Relaxed crystal structures

Zn4Al (R-3m), relaxed in r2SCAN:
{"group": "R-3m", "cell": {"a": 2.777, "c": 33.004}, "sites": [["Zn", "6c", 0, 0, 0.1996], ["Zn", "6c", 0, 0, 0.4013], ["Al", "3a", 0, 0, 0]]}

PrZnAl (C2/m), relaxed in r2SCAN:
{"group": "C2/m", "cell": {"a": 10.658, "b": 4.594, "c": 7.584, "beta": 133.64}, "sites": [["Pr", "4i", 0.038, 0, 0.2915], ["Zn", "4i", 0.3359, 0, 0.2796], ["Al", "4i", 0.337, 0, 0.8919]]}

YZnAl (P63/mmc), relaxed in r2SCAN:
{"group": "P6_3/mmc", "cell": {"a": 4.432, "c": 7.298}, "sites": [["Y", "2a", 0, 0, 0], ["Zn", "2c", "1/3", "2/3", 0.25], ["Al", "2d", "1/3", "2/3", 0.75]]}

La2Zn12Al5 (R-3m), relaxed in r2SCAN:
{"group": "R-3m", "cell": {"a": 9.091, "c": 13.392}, "sites": [["La", "6c", 0, 0, 0.3355], ["Zn", "18f", 0.2912, 0, 0], ["Zn", "18h", 0.1625, 0.8375, 0.488], ["Al", "6c", 0, 0, 0.0988], ["Al", "9d", 0.5, 0, 0.5]]}

Ag2Zn2Al (C2/c), relaxed in r2SCAN:
{"group": "C2/c", "cell": {"a": 9.313, "b": 4.969, "c": 7.191, "beta": 110.77}, "sites": [["Ag", "8f", 0.1943, 0.1581, 0.1491], ["Zn", "8f", 0.1011, 0.3396, 0.4511], ["Al", "4e", 0, 0.8266, 0.25]]}
